Relaxed surfaces of Ra2OsO6 (P-3m1)

Miller indices refer to the conventional cell with roughly a = 5.8 Å, c = 4.7 Å. A slab's termination, or an adsorbate's site, needn't be the most stable one. Unless it was free, the lattice is the bulk crystal's, which may come from another functional.

A (01-11) slab (18 O, 3 Os and 6 Ra atoms), relaxed in r2SCAN:
27
Lattice="5.8077 0 0 -2.9039 6.8877 0 0 0 25.3643" pbc="T T F"
O 1.361 3.065 7.985
O 4.446 3.065 7.985
O 0 5.068 8.963
Os 0 3.239 9.133
Ra 2.904 5.272 9.233
O 0 1.338 9.402
Ra 2.904 1.226 9.509
O -1.312 3.327 10.524
O 1.312 3.327 10.524
O -1.326 6.257 11.397
O 1.326 6.257 11.397
O 2.904 1.368 12.368
Ra 0 1.713 12.412
Os 0 6.43 12.682
Ra 2.904 4.259 12.952
O 0 4.604 12.996
O -1.326 6.602 13.967
O 1.326 6.602 13.967
O 1.592 2.645 14.84
O 4.216 2.645 14.84
Ra 0 4.746 15.855
O 2.904 4.634 15.963
Ra 0 0.699 16.131
Os 2.904 2.733 16.232
O 2.904 0.904 16.401
O 1.543 2.907 17.38
O 4.265 2.907 17.38

A (10-10) slab (18 O, 3 Os and 6 Ra atoms), relaxed in r2SCAN:
27
Lattice="4.7056 0 0 0 5.8077 0 0 0 29.3323" pbc="T T F"
O 3.724 2.904 8.108
Ra 3.358 0 8.216
O 1.089 1.531 8.852
O 1.089 4.277 8.852
Os 0.093 2.904 9.566
O 3.725 1.574 10.392
O 3.725 4.233 10.392
O 1.116 2.904 11.116
Ra 1.3 0 11.373
Ra 3.401 2.904 12.946
O 3.66 0 13.135
O 1.044 1.326 13.899
O 1.044 4.482 13.899
Os 0 0 14.666
O 3.662 1.326 15.433
O 3.662 4.482 15.433
O 1.046 0 16.197
Ra 1.304 2.904 16.387
Ra 3.406 0 17.959
O 3.589 2.904 18.217
O 0.98 1.574 18.94
O 0.98 4.233 18.94
Os 4.613 2.904 19.766
O 3.616 1.531 20.48
O 3.616 4.277 20.48
Ra 1.348 0 21.116
O 0.982 2.904 21.224

A (0001) slab (18 O, 3 Os and 6 Ra atoms), relaxed in r2SCAN:
27
Lattice="5.8077 0 0 -2.9039 5.0296 0 0 0 27.9774" pbc="T T F"
Ra 2.904 1.677 8.116
O 0 1.516 8.223
O -1.591 4.271 8.223
O 1.591 4.271 8.223
Os 0 0 9.257
O 1.336 0.771 10.316
O 4.472 0.771 10.316
O 2.904 3.487 10.316
Ra 0 3.353 10.605
Ra 2.904 1.677 12.671
O 0 1.532 12.945
O -1.577 4.264 12.945
O 1.577 4.264 12.945
Os 0 0 13.989
O 1.327 0.766 15.033
O 4.481 0.766 15.033
O 2.904 3.498 15.033
Ra 0 3.353 15.307
Ra 2.904 1.677 17.372
O 0 1.543 17.661
O -1.568 4.258 17.661
O 1.568 4.258 17.661
Os 0 0 18.72
O 1.313 0.758 19.754
O 4.495 0.758 19.754
O 2.904 3.513 19.754
Ra 0 3.353 19.862

A (02-21) slab (30 O, 5 Os and 10 Ra atoms), relaxed in r2SCAN:
45
Lattice="5.8077 0 0 -2.9039 10.671 0 0 0 27.1273" pbc="T T F"
O 1.362 3.414 7.955
O 4.445 3.414 7.955
O 0 5.622 8.233
Ra 2.904 5.935 8.505
Os 0 3.98 8.968
O 0 2.302 9.899
Ra 2.904 2.238 10.026
O -1.361 7.699 10.137
O 1.361 7.699 10.137
O 1.326 4.542 10.257
O 4.482 4.542 10.257
O 0 9.917 10.44
Ra 2.904 10.216 10.712
Os 0 8.249 11.229
O 0 6.625 12.133
Ra 2.904 6.328 12.322
O 1.577 1.201 12.404
O 4.23 1.201 12.404
O -1.319 8.818 12.464
O 1.319 8.818 12.464
Ra 0 3.726 12.564
O 2.904 3.409 12.686
Os 2.904 1.78 13.564
O 2.904 0.15 14.441
Ra 2.904 10.504 14.563
O 1.577 2.358 14.723
O 4.23 2.358 14.723
O 1.585 5.412 14.663
O 4.222 5.412 14.663
Ra 0 7.902 14.805
O 2.904 7.605 14.994
Os 2.904 5.981 15.899
Ra 0 4.014 16.416
O 2.904 4.313 16.687
O -1.578 9.688 16.871
O 1.578 9.688 16.871
O -1.543 6.531 16.99
O 1.543 6.531 16.99
Ra 2.904 1.321 17.101
O 0 1.257 17.229
Os 2.904 10.25 18.159
Ra 0 8.295 18.622
O 2.904 8.607 18.894
O 1.362 0.145 19.173
O 4.445 0.145 19.173

A (31-40) slab (48 O, 8 Os and 16 Ra atoms), relaxed in r2SCAN:
72
Lattice="4.7056 0 0 0 20.94 0 0 0 28.6588" pbc="T T F"
O 3.573 17.506 8.203
O 1.089 16.081 8.56
Ra 3.276 20.152 8.847
O 0.979 18.638 9.239
O 3.683 2.021 9.444
Os 4.689 17.09 9.5
O 1.077 0.554 9.847
O 3.725 15.573 10.038
Ra 3.313 4.734 10.132
Ra 1.429 14.15 10.389
O 1.047 3.187 10.493
O 3.701 7.552 10.695
O 3.66 18.169 10.737
Os 0.062 1.674 10.857
O 1.087 6.083 11.105
O 1.038 16.703 11.12
O 3.697 0.204 11.354
Ra 3.318 10.25 11.423
O 1.049 8.739 11.74
O 3.689 13.162 11.867
Ra 1.268 19.353 11.944
O 3.692 2.779 11.977
Os 0.079 7.217 12.115
O 1.038 11.754 12.252
O 1.08 1.313 12.376
O 3.713 5.75 12.621
Ra 3.444 16.278 12.746
O 1.038 14.334 13.043
O 3.703 8.325 13.227
Ra 1.282 4.004 13.294
Os 0.006 12.831 13.389
O 1.105 6.876 13.621
O 3.685 11.334 13.835
O 3.633 18.987 13.826
Ra 3.428 0.89 14.075
O 1.07 17.515 14.229
O 3.636 13.895 14.43
Ra 1.278 9.58 14.584
O 1.073 12.423 14.833
O 1.02 20.076 14.824
O 3.6 3.594 15.038
Os 4.7 18.579 15.27
O 1.002 2.145 15.432
Ra 3.424 6.466 15.365
O 3.667 17.076 15.616
Ra 1.262 15.132 15.912
O 0.993 4.72 16.038
O 3.626 9.157 16.283
O 3.668 19.656 16.407
Os 4.627 3.253 16.544
O 1.013 7.691 16.682
Ra 3.438 12.057 16.715
O 1.016 18.248 16.792
O 3.657 1.731 16.919
Ra 1.387 0.22 17.236
O 1.009 10.266 17.305
O 3.667 14.707 17.539
O 3.618 4.387 17.554
Os 4.643 8.796 17.802
O 1.046 13.241 17.922
O 1.005 2.918 17.964
O 3.658 7.283 18.165
Ra 3.277 17.259 18.27
Ra 1.392 5.736 18.527
O 0.981 15.837 18.62
O 3.629 9.916 18.812
O 1.022 8.449 19.215
Os 0.016 14.32 19.159
O 3.727 12.772 19.42
Ra 1.429 11.258 19.812
O 3.617 15.329 20.098
O 1.132 13.904 20.456

A (12-32) slab (42 O, 7 Os and 14 Ra atoms), relaxed in r2SCAN:
63
Lattice="7.4748 0 0 -1.5501 12.4362 0 0 0 27.9062" pbc="T T F"
O 2.829 10.196 7.968
O 3.839 7.856 8.635
O 5.347 9.98 8.995
Ra 0.557 11.085 9.334
O 5.172 5.074 9.428
Os 3.666 9.485 9.352
O 1.772 8.808 9.942
O 6.263 2.658 10.086
Ra -0.838 7.561 10.055
O 3.185 10.958 10.377
O 0.073 4.884 10.496
Ra 2.886 6.261 10.671
Os 5.858 4.228 10.849
O -1.424 12.389 10.943
O 4.216 8.659 11.011
O 4.128 3.574 11.301
Ra 1.412 2.57 11.538
O -0.5 10.002 11.618
O 5.442 5.807 11.857
O 0.88 12.228 11.932
Ra 5.147 0.92 12.05
O 0.702 7.178 12.409
O 6.463 3.49 12.502
Os -0.82 11.62 12.5
Ra 2.267 9.707 12.667
O 4.974 11.026 12.971
O 1.777 4.851 13.082
O 0.354 0.761 13.39
O 3.083 7.059 13.436
Ra 5.752 8.304 13.728
O 2.914 2.021 13.891
Os 1.412 6.449 13.953
O -0.089 10.878 14.015
Ra 4.548 4.595 14.178
O -0.259 5.84 14.47
O 2.471 12.138 14.517
O 1.048 8.047 14.824
O 5.326 1.873 14.935
Ra 0.558 3.192 15.24
Os 3.645 1.279 15.406
O 3.836 9.409 15.404
O 2.123 5.721 15.497
Ra 5.153 11.979 15.856
O 1.944 0.67 15.974
O 4.858 7.091 16.049
O 3.325 2.896 16.288
Ra 1.412 10.328 16.368
O 6.172 9.325 16.605
O 6.083 4.24 16.895
O 4.249 0.51 16.963
Os 4.441 8.671 17.057
Ra -0.062 6.638 17.235
O 2.752 8.014 17.41
O 7.114 1.941 17.53
O 4.036 10.24 17.821
Ra 3.662 5.338 17.851
O 1.053 4.091 17.964
O 5.127 7.824 18.479
Ra 2.268 1.814 18.572
Os 6.634 3.414 18.554
O 4.952 2.919 18.911
O 6.46 5.043 19.271
O -0.005 2.703 19.938

A (21-31) slab (36 O, 6 Os and 12 Ra atoms), relaxed in r2SCAN:
54
Lattice="7.4748 0 0 3.6685 10.4328 0 0 0 28.1997" pbc="T T F"
O 7.968 9.684 7.997
Ra 2.052 0.663 8.858
O 10.463 9.916 9.016
O 9.018 7.8 9.551
Os 8.79 9.578 9.567
O 7.486 2.388 9.772
O 4.634 0.936 9.884
O 6.933 9.178 10.342
Ra 5.034 3.615 10.508
O 2.399 2.689 10.727
Ra 4.377 8.24 10.932
O 1.025 0.578 11.377
Os 8.191 2.467 11.446
O 3.139 5.657 11.421
O 9.342 9.532 11.398
O 7.781 4.23 11.578
Ra 8.085 7.093 12.083
O 6.496 2.089 12.205
O 5.42 5.985 12.436
Ra 3.711 0.721 12.554
O 4.104 3.794 13.047
O 1.413 2.414 13.156
Os 3.729 5.617 13.158
O 3.309 7.423 13.322
O 5.863 8.781 13.333
O 2.047 5.249 13.827
Ra 10.961 10.351 13.896
Ra 6.813 4.019 14.303
O 8.253 9.12 14.373
O 4.437 5.589 14.866
O 6.99 6.947 14.878
O 5.218 1.523 15.044
Os 6.57 8.753 15.042
O 2.527 0.143 15.153
Ra 2.92 3.216 15.646
O 4.88 8.385 15.763
O 7.61 1.848 15.994
Ra 9.689 7.277 16.116
O 9.994 10.14 16.622
Os 5.915 1.47 16.754
O 5.606 3.359 16.822
O 8.432 4.838 16.801
O 7.161 8.713 16.779
Ra 5.923 6.13 17.267
O 4.232 1.248 17.473
Ra 1.597 0.322 17.692
O 3.367 5.191 17.857
O 1.997 3.001 18.315
O 6.62 1.549 18.427
Os 8.984 4.792 18.632
O 8.756 6.57 18.649
O 7.311 4.454 19.183
Ra 4.579 3.274 19.342
O 2.331 4.686 20.202

A (01-12) slab (30 O, 5 Os and 10 Ra atoms), relaxed in r2SCAN:
45
Lattice="5.8077 0 0 0 11.1055 0 0 0 26.9857" pbc="T T F"
O 1.359 2.296 8.029
O 4.449 2.296 8.029
Ra 2.904 0.04 8.879
O 0 0.25 8.926
Os 0 2.08 9.181
O 0 3.883 9.603
Ra 2.904 3.957 9.826
O 1.587 8.772 10.068
O 4.22 8.772 10.068
O 1.338 1.76 10.538
O 4.47 1.76 10.538
O 2.904 6.673 10.942
Ra 0 6.54 10.981
Os 2.904 8.531 11.313
O 2.904 10.354 11.638
Ra 0 10.679 11.793
O 1.328 4.234 12.223
O 4.48 4.234 12.223
O 1.589 8.235 12.599
O 4.219 8.235 12.599
Ra 2.904 1.895 13.008
O 0 2.153 13.22
Os 0 3.988 13.493
O 0 5.823 13.766
Ra 2.904 6.08 13.978
O 1.589 10.846 14.387
O 4.219 10.846 14.387
O 1.328 3.741 14.763
O 4.48 3.741 14.763
Ra 0 8.402 15.193
O 2.904 8.727 15.348
Os 2.904 10.55 15.673
O 2.904 1.303 16.044
Ra 0 1.436 16.005
O 1.338 6.216 16.448
O 4.47 6.216 16.448
O 1.587 10.309 16.917
O 4.22 10.309 16.917
Ra 2.904 4.018 17.16
O 0 4.092 17.383
Os 0 5.896 17.805
O 0 7.725 18.06
Ra 2.904 7.935 18.107
O 1.359 5.679 18.957
O 4.449 5.679 18.957

A (21-30) slab (36 O, 6 Os and 12 Ra atoms), relaxed in r2SCAN:
54
Lattice="4.7056 0 0 0 15.3657 0 0 0 28.32" pbc="T T F"
O 3.576 11.616 8.18
O 1.093 10.17 8.427
Ra 3.276 14.192 9.039
O 0.976 12.664 9.311
Os 4.688 11.096 9.442
O 3.691 1.566 9.884
O 3.724 9.543 9.853
Ra 1.426 8.099 10.102
O 1.091 0.087 10.163
Ra 3.31 4.163 10.816
O 3.659 12.07 10.762
O 1.035 2.657 11.039
O 1.038 10.579 11.025
Os 0.068 1.099 11.268
O 3.683 7.027 11.513
O 3.704 14.966 11.635
O 1.035 5.593 11.773
Ra 1.273 13.133 12.072
O 3.691 2.108 12.477
Ra 3.444 10.017 12.621
O 1.09 0.622 12.743
O 1.039 8.09 12.774
Os 0.006 6.565 12.998
O 3.685 5.04 13.318
Ra 1.278 3.234 13.904
O 3.632 12.618 13.917
O 3.638 7.54 14.127
O 1.068 11.119 14.193
Ra 3.427 0.058 14.416
O 1.073 6.04 14.403
O 1.021 13.618 15.002
Os 4.7 12.093 15.322
O 3.667 10.568 15.546
O 3.616 2.67 15.577
Ra 1.262 8.641 15.699
O 1.015 1.184 15.843
Ra 3.432 5.525 16.248
O 3.671 13.066 16.547
O 1.002 3.692 16.685
O 1.022 11.631 16.807
Os 4.637 2.194 17.052
O 3.671 0.635 17.282
O 3.667 8.079 17.295
Ra 1.396 14.495 17.504
O 1.046 6.588 17.558
O 3.615 3.206 18.157
Ra 3.279 10.559 18.218
O 1.015 1.727 18.436
O 0.982 9.116 18.467
Os 0.017 7.563 18.878
O 3.73 5.994 19.009
Ra 1.429 4.467 19.281
O 3.612 8.488 19.893
O 1.129 7.043 20.14
